Relaxed structures from a DFT study of NF3 adsorbed on fluorinated monoclinic HfO2(-111), with 18.3 F per nm²

They can include metastable forms and reference structures, such as a clean host or a free molecule. Learned potentials proposed many of the starting structures, and made any amorphous part.

A slab (F51Hf36NO48), relaxed in r2SCAN+rVV10 with the first 48 atoms held:
136
Lattice="11.8704 0 0 -4.9449 11.0328 0 0 0 28" pbc="T T F"
F 9.338 1.95 5.002
F 3.736 5.632 5
F -1.868 9.308 5
F 6.496 1.331 5.55
F 0.893 5.012 5.549
F 7.156 8.689 5.55
F 2.478 2.905 5.79
F 8.741 6.584 5.793
F 3.136 10.257 5.793
F -0.059 2.375 5.91
F 6.208 6.051 5.912
F 0.603 9.726 5.913
F 7.902 3.656 6.112
F 2.297 7.333 6.113
F -3.308 11.009 6.113
F 10.588 0.273 6.436
F 4.982 3.952 6.436
F -0.624 7.63 6.437
O 4.238 0.622 6.831
Hf 9.644 2.478 6.787
O -1.368 4.301 6.831
Hf 4.039 6.155 6.787
O 4.898 7.978 6.832
Hf -1.566 9.832 6.787
Hf 6.326 0.195 7.047
Hf 0.721 3.875 7.045
Hf 6.986 7.552 7.046
Hf 3.796 2.488 7.232
Hf -1.809 6.166 7.234
Hf 4.457 9.844 7.234
F 8.348 0.873 7.5
F 2.743 4.551 7.499
F -2.862 8.229 7.502
Hf 0.484 0.349 7.714
Hf 6.749 4.027 7.713
Hf 1.143 7.705 7.713
F 1.806 2.053 7.871
O 5.873 2.157 7.941
F 8.072 5.729 7.873
O 0.267 5.835 7.941
F 2.467 9.407 7.875
O 6.533 9.512 7.942
O -0.677 2.062 8.205
O 5.588 5.74 8.205
O -0.017 9.419 8.206
O 8.494 3.226 8.455
O 2.889 6.904 8.455
O -2.716 10.583 8.455
O 3.811 2.912 9.169
O -1.794 6.591 9.17
O 4.473 10.268 9.176
O 6.604 0.204 9.484
O 0.995 3.878 9.476
O 7.261 7.559 9.481
O 0.211 0.25 9.817
O 6.478 3.927 9.815
O 0.871 7.607 9.815
Hf 5.502 1.973 10.089
Hf -0.101 5.649 10.087
Hf 6.163 9.328 10.095
O 4.211 0.42 10.267
Hf -0.292 2.311 10.297
O -1.396 4.097 10.265
Hf 5.973 5.988 10.296
O 4.872 7.774 10.273
Hf 0.369 9.667 10.298
O 9.631 1.684 10.539
Hf 8.531 3.471 10.511
O 4.026 5.361 10.531
Hf 2.924 7.146 10.512
O -1.577 9.04 10.537
Hf -2.68 10.826 10.514
Hf 8.347 0.127 10.723
Hf 2.737 3.809 10.713
Hf -2.865 7.485 10.715
O 1.76 1.853 10.986
O 8.025 5.528 10.986
O 2.424 9.203 10.988
O 7.246 1.901 11.34
O 1.637 5.579 11.327
O -3.963 9.258 11.333
O 4.43 2.867 11.634
O -1.172 6.537 11.636
O 5.091 10.216 11.654
O -0.259 2.568 12.351
O 6.001 6.224 12.351
O 0.405 9.915 12.35
O 2.65 0.051 12.607
O 8.914 3.724 12.605
O 3.302 7.388 12.607
F 0.169 0.067 12.914
O 2.367 3.625 12.854
F 6.434 3.731 12.932
O -3.235 7.293 12.85
F 0.829 7.406 12.937
O 3.032 10.971 12.861
Hf 1.491 1.762 13.083
Hf 7.755 5.436 13.085
Hf 2.151 9.111 13.083
F 5.486 1.227 13.304
F -0.108 4.897 13.32
F 6.165 8.559 13.304
Hf 4.441 3.286 13.574
Hf -1.161 6.958 13.574
Hf 5.118 10.637 13.596
Hf 7.522 1.908 13.725
Hf 1.919 5.582 13.762
Hf -3.676 9.256 13.752
O -1.584 8.83 13.945
O 9.611 1.475 13.951
Hf -1.411 3.302 14.035
O 4.005 5.154 13.973
Hf 4.857 6.979 14.032
Hf -0.743 10.66 14.039
F 3.246 1.832 14.379
F -2.353 5.497 14.377
F 3.923 9.158 14.355
F 0.331 2.108 14.69
F 6.603 5.806 14.691
F 1.004 9.474 14.692
F 8.316 3.376 14.901
F 2.715 7.063 14.915
F -2.855 10.727 14.913
F 5.763 2.884 15.011
F 0.171 6.546 15.014
F 6.535 10.19 14.968
F 7.302 0.769 15.216
F 1.75 4.43 15.25
F 8.063 8.089 15.238
F 4.527 0.157 15.82
F -1.097 3.814 15.823
F 5.187 7.535 15.809
N 4.497 10.837 16.651
F 9.308 1.102 17.1
F 3.394 10.217 17.173
F 5.504 10.36 17.444

A slab (F51Hf36NO48), relaxed in r2SCAN+rVV10 with the first 48 atoms held:
136
Lattice="11.8704 0 0 -4.9449 11.0328 0 0 0 28" pbc="T T F"
F 9.338 1.95 5.002
F 3.736 5.632 5
F -1.868 9.308 5
F 6.496 1.331 5.55
F 0.893 5.012 5.549
F 7.156 8.689 5.55
F 2.478 2.905 5.79
F 8.741 6.584 5.793
F 3.136 10.257 5.793
F -0.059 2.375 5.91
F 6.208 6.051 5.912
F 0.603 9.726 5.913
F 7.902 3.656 6.112
F 2.297 7.333 6.113
F -3.308 11.009 6.113
F 10.588 0.273 6.436
F 4.982 3.952 6.436
F -0.624 7.63 6.437
O 4.238 0.622 6.831
Hf 9.644 2.478 6.787
O -1.368 4.301 6.831
Hf 4.039 6.155 6.787
O 4.898 7.978 6.832
Hf -1.566 9.832 6.787
Hf 6.326 0.195 7.047
Hf 0.721 3.875 7.045
Hf 6.986 7.552 7.046
Hf 3.796 2.488 7.232
Hf -1.809 6.166 7.234
Hf 4.457 9.844 7.234
F 8.348 0.873 7.5
F 2.743 4.551 7.499
F -2.862 8.229 7.502
Hf 0.484 0.349 7.714
Hf 6.749 4.027 7.713
Hf 1.143 7.705 7.713
F 1.806 2.053 7.871
O 5.873 2.157 7.941
F 8.072 5.729 7.873
O 0.267 5.835 7.941
F 2.467 9.407 7.875
O 6.533 9.512 7.942
O -0.677 2.062 8.205
O 5.588 5.74 8.205
O -0.017 9.419 8.206
O 8.494 3.226 8.455
O 2.889 6.904 8.455
O -2.716 10.583 8.455
O 3.812 2.912 9.174
O -1.794 6.591 9.171
O 4.472 10.27 9.171
O 6.6 0.204 9.481
O 0.999 3.881 9.483
O 7.26 7.556 9.476
O 0.211 0.252 9.816
O 6.476 3.928 9.816
O 0.872 7.605 9.815
Hf 5.503 1.973 10.094
Hf -0.103 5.65 10.09
Hf 6.164 9.326 10.088
O 4.211 0.42 10.274
Hf -0.291 2.312 10.297
O -1.395 4.098 10.266
Hf 5.973 5.989 10.298
O 4.869 7.775 10.264
Hf 0.368 9.666 10.297
O 9.633 1.685 10.537
Hf 8.53 3.471 10.514
O 4.026 5.361 10.538
Hf 2.926 7.149 10.51
O -1.579 9.039 10.532
Hf -2.681 10.823 10.513
Hf 8.345 0.13 10.715
Hf 2.742 3.805 10.721
Hf -2.868 7.487 10.714
O 1.763 1.848 10.987
O 8.025 5.53 10.986
O 2.42 9.206 10.987
O 7.247 1.902 11.334
O 1.64 5.579 11.34
O -3.968 9.257 11.329
O -1.176 6.544 11.634
O 5.092 10.215 11.637
O 4.43 2.861 11.653
O -0.256 2.562 12.35
O 6.005 6.245 12.351
O 0.394 9.903 12.352
O 2.642 0.035 12.607
O 8.914 3.728 12.607
O 3.307 7.401 12.604
F 0.168 0.052 12.938
O 2.371 3.616 12.86
F 6.433 3.745 12.914
O -3.239 7.303 12.855
F 0.828 7.408 12.933
O 3.029 10.971 12.852
Hf 1.49 1.757 13.082
Hf 7.755 5.44 13.083
Hf 2.149 9.114 13.086
F 5.504 1.205 13.305
F -0.12 4.906 13.306
F 6.157 8.574 13.321
Hf 4.456 3.281 13.595
Hf -1.166 6.964 13.575
Hf 5.104 10.636 13.574
Hf 1.918 5.586 13.725
Hf 7.532 1.901 13.753
Hf -3.688 9.26 13.763
O 9.625 1.476 13.945
Hf -1.405 3.305 14.039
O 4.006 5.153 13.951
Hf 4.853 6.98 14.036
O -1.602 8.832 13.973
Hf -0.749 10.657 14.033
F 3.261 1.803 14.355
F -2.361 5.509 14.38
F 3.911 9.175 14.377
F 0.342 2.12 14.691
F 6.595 5.787 14.691
F 0.997 9.483 14.693
F 8.353 3.374 14.913
F 2.709 7.056 14.901
F -2.89 10.741 14.916
F 5.872 2.837 14.968
F 0.155 6.564 15.013
F 6.435 10.224 15.015
F 7.4 0.735 15.24
F 1.697 4.449 15.217
F 8.014 8.108 15.252
F 4.527 0.181 15.81
F -1.08 3.834 15.82
F 5.167 7.492 15.824
N 3.839 3.488 16.657
F 3.729 4.79 17.096
F 2.729 2.89 17.189
F 4.841 3.001 17.451

A slab (F51Hf36NO48), relaxed in r2SCAN+rVV10 with the first 48 atoms held:
136
Lattice="11.8704 0 0 -4.9449 11.0328 0 0 0 28" pbc="T T F"
F 9.338 1.95 5.002
F 3.736 5.632 5
F -1.868 9.308 5
F 6.496 1.331 5.55
F 0.893 5.012 5.549
F 7.156 8.689 5.55
F 2.478 2.905 5.79
F 8.741 6.584 5.793
F 3.136 10.257 5.793
F -0.059 2.375 5.91
F 6.208 6.051 5.912
F 0.603 9.726 5.913
F 7.902 3.656 6.112
F 2.297 7.333 6.113
F -3.308 11.009 6.113
F 10.588 0.273 6.436
F 4.982 3.952 6.436
F -0.624 7.63 6.437
O 4.238 0.622 6.831
Hf 9.644 2.478 6.787
O -1.368 4.301 6.831
Hf 4.039 6.155 6.787
O 4.898 7.978 6.832
Hf -1.566 9.832 6.787
Hf 6.326 0.195 7.047
Hf 0.721 3.875 7.045
Hf 6.986 7.552 7.046
Hf 3.796 2.488 7.232
Hf -1.809 6.166 7.234
Hf 4.457 9.844 7.234
F 8.348 0.873 7.5
F 2.743 4.551 7.499
F -2.862 8.229 7.502
Hf 0.484 0.349 7.714
Hf 6.749 4.027 7.713
Hf 1.143 7.705 7.713
F 1.806 2.053 7.871
O 5.873 2.157 7.941
F 8.072 5.729 7.873
O 0.267 5.835 7.941
F 2.467 9.407 7.875
O 6.533 9.512 7.942
O -0.677 2.062 8.205
O 5.588 5.74 8.205
O -0.017 9.419 8.206
O 8.494 3.226 8.455
O 2.889 6.904 8.455
O -2.716 10.583 8.455
O 3.811 2.912 9.169
O -1.794 6.593 9.17
O 4.472 10.268 9.177
O 6.605 0.203 9.486
O 0.994 3.878 9.474
O 7.26 7.559 9.481
O 0.21 0.251 9.817
O 6.477 3.926 9.816
O 0.871 7.608 9.815
Hf 5.502 1.973 10.09
Hf -0.102 5.649 10.087
Hf 6.163 9.329 10.096
O 4.211 0.42 10.267
Hf -0.293 2.311 10.296
O -1.396 4.097 10.262
Hf 5.973 5.989 10.296
O 4.871 7.775 10.276
Hf 0.37 9.668 10.299
O 9.631 1.683 10.538
Hf 8.531 3.471 10.51
O 4.025 5.361 10.529
Hf 2.923 7.145 10.511
O -1.576 9.04 10.538
Hf -2.68 10.826 10.514
Hf 8.348 0.127 10.727
Hf 2.737 3.809 10.712
Hf -2.866 7.486 10.715
O 1.76 1.853 10.985
O 8.024 5.529 10.985
O 2.425 9.203 10.99
O 7.246 1.9 11.344
O 1.636 5.579 11.326
O -3.962 9.259 11.333
O 4.43 2.869 11.633
O -1.174 6.536 11.635
O 5.092 10.218 11.66
O -0.261 2.568 12.35
O 5.997 6.219 12.351
O 0.407 9.918 12.352
O 2.65 0.054 12.607
O 8.915 3.728 12.602
O 3.299 7.382 12.605
F 0.169 0.067 12.919
O 2.365 3.627 12.853
F 6.435 3.727 12.937
O -3.237 7.293 12.85
F 0.824 7.408 12.935
O 3.03 10.969 12.869
Hf 1.491 1.764 13.082
Hf 7.754 5.435 13.084
Hf 2.151 9.108 13.085
F 5.481 1.233 13.307
F -0.109 4.898 13.319
F 6.17 8.554 13.303
Hf 4.437 3.289 13.575
Hf -1.164 6.958 13.573
Hf 5.122 10.638 13.601
Hf 7.521 1.906 13.727
Hf 1.916 5.586 13.758
Hf -3.677 9.254 13.758
O 9.608 1.477 13.949
O -1.583 8.832 13.942
Hf -1.412 3.303 14.032
O 4 5.158 13.975
Hf 4.857 6.978 14.029
Hf -0.744 10.662 14.039
F 3.933 9.147 14.345
F 3.242 1.834 14.381
F -2.356 5.498 14.377
F 0.331 2.112 14.688
F 6.604 5.809 14.691
F 1.004 9.476 14.694
F 8.31 3.379 14.898
F 2.703 7.073 14.912
F -2.853 10.726 14.915
F 5.747 2.896 15.02
F 0.165 6.549 15.015
F 6.539 10.179 14.971
F 7.274 0.782 15.223
F 1.747 4.436 15.249
F 8.07 8.083 15.242
F 4.525 0.154 15.823
F -1.1 3.816 15.821
F 5.173 7.517 15.815
F 4.536 10.902 16.403
N 3.532 10.12 17.078
F 7.908 0.029 17.875
F 4.302 9.42 17.954

A slab (F51Hf36NO48), relaxed in r2SCAN+rVV10 with the first 48 atoms held:
136
Lattice="11.8704 0 0 -4.9449 11.0328 0 0 0 28" pbc="T T F"
F 9.338 1.95 5.002
F 3.736 5.632 5
F -1.868 9.308 5
F 6.496 1.331 5.55
F 0.893 5.012 5.549
F 7.156 8.689 5.55
F 2.478 2.905 5.79
F 8.741 6.584 5.793
F 3.136 10.257 5.793
F -0.059 2.375 5.91
F 6.208 6.051 5.912
F 0.603 9.726 5.913
F 7.902 3.656 6.112
F 2.297 7.333 6.113
F -3.308 11.009 6.113
F 10.588 0.273 6.436
F 4.982 3.952 6.436
F -0.624 7.63 6.437
O 4.238 0.622 6.831
Hf 9.644 2.478 6.787
O -1.368 4.301 6.831
Hf 4.039 6.155 6.787
O 4.898 7.978 6.832
Hf -1.566 9.832 6.787
Hf 6.326 0.195 7.047
Hf 0.721 3.875 7.045
Hf 6.986 7.552 7.046
Hf 3.796 2.488 7.232
Hf -1.809 6.166 7.234
Hf 4.457 9.844 7.234
F 8.348 0.873 7.5
F 2.743 4.551 7.499
F -2.862 8.229 7.502
Hf 0.484 0.349 7.714
Hf 6.749 4.027 7.713
Hf 1.143 7.705 7.713
F 1.806 2.053 7.871
O 5.873 2.157 7.941
F 8.072 5.729 7.873
O 0.267 5.835 7.941
F 2.467 9.407 7.875
O 6.533 9.512 7.942
O -0.677 2.062 8.205
O 5.588 5.74 8.205
O -0.017 9.419 8.206
O 8.494 3.226 8.455
O 2.889 6.904 8.455
O -2.716 10.583 8.455
O 3.812 2.912 9.175
O -1.794 6.59 9.171
O 4.472 10.271 9.17
O 6.6 0.204 9.48
O 1 3.881 9.485
O 7.26 7.556 9.477
O 0.211 0.252 9.816
O 6.476 3.928 9.816
O 0.872 7.604 9.815
Hf 5.503 1.973 10.094
Hf -0.103 5.65 10.091
Hf 6.164 9.327 10.088
O 4.211 0.42 10.275
Hf -0.29 2.312 10.299
O -1.395 4.097 10.266
Hf 5.973 5.989 10.297
O 4.869 7.775 10.262
Hf 0.367 9.666 10.296
O 9.634 1.685 10.539
Hf 8.53 3.471 10.514
O 4.026 5.361 10.538
Hf 2.926 7.149 10.509
O -1.58 9.039 10.53
Hf -2.682 10.824 10.513
Hf 8.345 0.131 10.714
Hf 2.742 3.804 10.725
Hf -2.868 7.487 10.714
O 1.764 1.848 10.99
O 8.025 5.53 10.986
O 2.42 9.207 10.984
O 7.247 1.903 11.333
O 1.641 5.577 11.342
O -3.969 9.258 11.329
O -1.175 6.545 11.634
O 5.092 10.214 11.636
O 4.43 2.859 11.657
O 6.007 6.251 12.35
O -0.253 2.564 12.351
O 0.393 9.898 12.351
O 2.64 0.032 12.606
O 8.914 3.73 12.608
O 3.309 7.406 12.601
O 3.029 10.971 12.85
F 0.165 0.053 12.937
O 2.37 3.613 12.869
F 6.433 3.747 12.911
O -3.24 7.304 12.854
F 0.83 7.405 12.937
Hf 1.491 1.754 13.087
Hf 7.756 5.441 13.083
Hf 2.149 9.115 13.083
F 5.508 1.2 13.304
F -0.12 4.911 13.313
F 6.155 8.577 13.32
Hf 4.461 3.279 13.597
Hf -1.167 6.968 13.577
Hf 5.102 10.637 13.573
Hf 1.92 5.585 13.72
Hf 7.535 1.901 13.755
Hf -3.689 9.264 13.758
O 9.628 1.477 13.942
O 4.007 5.155 13.928
Hf -1.404 3.308 14.041
Hf 4.853 6.983 14.031
O -1.605 8.836 13.973
Hf -0.748 10.657 14.034
F 3.27 1.797 14.355
F -2.364 5.512 14.38
F 3.91 9.174 14.378
F 0.344 2.127 14.694
F 6.59 5.781 14.69
F 1 9.483 14.691
F 8.359 3.372 14.915
F 2.711 7.054 14.899
F -2.901 10.749 14.911
F 5.887 2.828 14.965
F 0.139 6.582 15.023
F 6.43 10.226 15.016
F 7.411 0.729 15.238
F 1.686 4.478 15.231
F 8.01 8.111 15.247
F 4.519 0.157 15.817
F -1.081 3.837 15.823
F 5.167 7.487 15.824
F 3.85 3.475 16.389
N 3.969 4.801 16.917
F 5.165 4.714 17.566
F 3.073 4.761 17.934
